Relaxed structures from a DFT study of gaseous SnH2(NH3); name: amminedihydridotin

They can include metastable forms and fragments. An ion may have rearranged or come apart. Learned potentials proposed many of the starting structures.

The neutral form of SnH2(NH3) (5 H, 1 N and 1 Sn atoms, singlet), relaxed in ωB97X-D3(BJ):
7
pbc="F F F"
Sn -1.557 0.232 -0.324
H -1.543 -1.034 0.915
H -1.156 1.487 0.86
N 0.803 -0.131 -0.372
H 1.12 -0.159 0.59
H 1.042 -1.01 -0.817
H 1.292 0.615 -0.852

The cation of SnH2(NH3) (5 H, 1 N and 1 Sn atoms, charge +1, doublet), relaxed in ωB97X-D3(BJ):
7
pbc="F F F"
Sn -1.287 0.416 0.399
H -1.372 -0.797 1.591
H -0.714 1.951 0.858
N 0.603 -0.302 -0.59
H 1.383 -0.317 0.067
H 0.507 -1.248 -0.959
H 0.879 0.297 -1.367

The anion of SnH2(NH3) (5 H, 1 N and 1 Sn atoms, charge -1, doublet), relaxed in ωB97X-D3(BJ):
7
pbc="F F F"
Sn 1.999 -1.076 -0.765
H 0.972 0.078 -1.69
H 0.544 -1.83 -0.014
N -1.187 0.771 0.652
H -0.774 1.088 -0.223
H -0.942 -0.218 0.662
H -0.61 1.187 1.377

The neutral form of SnH(NH3) (4 H, 1 N and 1 Sn atoms, doublet), relaxed in ωB97X-D3(BJ):
6
pbc="F F F"
Sn 0.449 -0.879 1.563
H -1.183 -0.215 1.791
N 0.221 0.156 -0.604
H -0.585 -0.238 -1.076
H 1.036 0.027 -1.192
H 0.063 1.149 -0.482

The cation of SnH(NH3) (4 H, 1 N and 1 Sn atoms, charge +1, singlet), relaxed in ωB97X-D3(BJ):
6
pbc="F F F"
Sn 1.549 -0.135 -0.895
H 0.355 0.278 -2.108
N -0.247 -0.049 0.58
H 0.005 -0.25 1.546
H -0.689 0.869 0.566
H -0.974 -0.713 0.311

The anion of SnH(NH3) (4 H, 1 N and 1 Sn atoms, charge -1, triplet), relaxed in ωB97X-D3(BJ):
6
pbc="F F F"
Sn -1.039 -0.754 2.353
H 0.569 -0.079 1.869
N 0.339 0.315 -1.249
H 0.018 -0.623 -1.47
H -0.502 0.883 -1.236
H 0.615 0.258 -0.268
